Relaxed point defects in BLiMgN2 (I-4m2)

Each is one defect in a periodic cell, named by the atoms that it adds and removes. Nearby atoms may have rearranged, and its site needn't be the most stable one. Unless it was free, the lattice is the bulk crystal's, which may come from another functional.

One N vacancy (B16Li16Mg16N31, charge +1), loosely relaxed in r2SCAN:
79
Lattice="7.5389 7.5389 0 -7.5389 7.5389 0 0 7.5389 8.8604" pbc="T T T"
B 0.002 3.805 0.009
B 0.001 11.274 0.001
B 0.003 15.082 0.232
N 0.002 3.795 1.346
N -3.722 7.543 1.312
N 0.001 7.543 1.331
N 3.723 7.541 1.315
N -3.769 11.31 1.319
N 0 11.289 1.338
N 3.768 11.311 1.321
Mg -1.896 3.785 2.202
Mg 1.898 3.788 2.205
Li 3.75 5.65 2.194
Li -3.751 5.653 2.194
Li 0.001 5.664 2.239
Mg -5.549 7.539 2.183
Mg -1.866 7.541 2.238
Mg 1.867 7.539 2.238
Mg 5.55 7.542 2.182
Li -3.75 9.432 2.195
Li 0 9.421 2.239
Li 3.753 9.431 2.193
Mg -1.893 11.293 2.208
Mg 1.893 11.294 2.207
Li -0.001 2.017 2.27
Li 0.002 13.061 2.272
N -5.703 9.389 3.03
N 5.704 9.388 3.036
N -1.837 13.234 3.031
N 1.838 13.231 3.036
N -1.892 5.648 3.126
N 1.893 5.649 3.128
N -1.892 9.427 3.129
N 1.896 9.427 3.126
B -1.86 13.22 4.377
B 1.861 13.219 4.381
B -1.858 16.939 4.381
B 1.858 16.94 4.376
B -1.863 5.673 4.463
B 1.864 5.674 4.466
B -1.864 9.403 4.466
B 1.867 9.403 4.463
N -1.884 13.19 5.709
N 1.885 13.189 5.714
N -1.881 16.969 5.714
N 1.881 16.97 5.709
N -1.853 9.38 5.807
N 1.855 9.379 5.804
N -5.687 13.238 5.806
N 5.688 13.237 5.804
Mg -3.78 9.426 6.621
Mg 3.779 9.427 6.622
Li -5.657 11.31 6.632
Li -1.878 11.309 6.631
Li 1.878 11.306 6.63
Li 5.659 11.312 6.633
Mg -3.759 13.192 6.625
Mg -0.001 13.198 6.621
Mg 3.763 13.194 6.624
Li -1.874 15.078 6.613
Li 1.877 15.08 6.612
Mg 0.002 16.956 6.622
Mg 0.001 9.447 6.708
Li -5.598 15.078 6.678
Li 5.598 15.077 6.677
Mg 0 20.713 6.714
N -3.769 11.308 7.503
N 0.001 11.336 7.533
N 3.769 11.308 7.501
N -3.731 15.081 7.5
N 0.002 15.078 7.511
N 3.733 15.079 7.503
N 0.001 18.818 7.525
N 0 7.542 7.797
B -3.77 11.309 8.841
B 3.769 11.309 8.839
B -3.718 15.081 8.834
B 3.719 15.079 8.837
B 0.001 15.08 8.851

One N vacancy (B16Li16Mg16N31, charge -1, atomic moments summing to 0.8 μB), loosely relaxed in r2SCAN:
79
Lattice="7.5389 7.5389 0 -7.5389 7.5389 0 0 7.5389 8.8604" pbc="T T T"
B 0.001 3.815 0.015
B 0.002 11.263 0.006
B 0.05 15.002 0.232
N -3.653 7.541 1.326
N 0.022 7.536 1.335
N 3.696 7.541 1.324
N 0.013 11.223 1.342
N -3.759 11.312 1.332
N 3.783 11.311 1.337
N 0.015 3.831 1.352
Mg -5.66 7.532 1.92
Mg 5.683 7.526 1.959
Li 0.015 13.15 2.029
Li 0.021 1.933 2.104
Mg -1.873 3.769 2.213
Li -3.755 5.679 2.216
Li 3.783 5.672 2.222
Li -3.752 9.4 2.217
Li 3.784 9.405 2.22
Mg -5.638 11.304 2.22
Mg -1.867 11.308 2.21
Mg 1.891 11.317 2.21
Li 0.018 5.659 2.254
Mg -1.838 7.54 2.264
Mg 1.879 7.537 2.269
Li 0.015 9.418 2.251
N -5.68 9.371 3.02
N 5.711 9.377 3.021
N -1.826 13.232 3.028
N 1.849 13.246 3.024
N -1.865 5.641 3.145
N -1.87 9.432 3.143
N 1.904 9.435 3.143
N 1.899 5.641 3.156
B -5.674 9.388 4.361
B 5.676 9.392 4.362
B -1.861 13.225 4.367
B 1.857 13.233 4.364
B -1.874 9.422 4.482
B 1.872 9.42 4.483
B -5.682 13.207 4.497
B 5.679 13.202 4.486
N -1.897 13.198 5.707
N 1.872 13.194 5.705
N -1.892 16.966 5.702
N 1.867 16.966 5.702
N -1.885 9.413 5.819
N 1.852 9.407 5.82
N -5.703 13.231 5.834
N 5.668 13.221 5.822
Mg 3.769 9.419 6.625
Li -1.891 11.312 6.637
Li 1.858 11.303 6.639
Li 5.66 11.317 6.636
Mg -3.779 13.208 6.634
Mg -0.013 13.193 6.608
Mg 3.753 13.205 6.631
Li -1.888 15.079 6.601
Li 1.866 15.079 6.596
Mg -0.011 16.961 6.61
Mg 3.742 16.964 6.626
Li 1.852 18.863 6.64
Mg -0.018 9.398 6.781
Li -5.681 15.089 6.84
Li 5.642 15.086 6.781
Mg -0.021 20.781 6.84
N -3.786 11.312 7.518
N -0.016 11.346 7.539
N 3.757 11.31 7.514
N -3.714 15.085 7.514
N -0.008 15.075 7.514
N 3.696 15.084 7.511
N -0.015 18.806 7.529
N -0.047 7.571 7.705
B 3.69 15.08 8.848
B -3.773 11.313 8.857
B 3.771 11.311 8.853
B -3.681 15.081 8.851
B 0.008 15.074 8.855
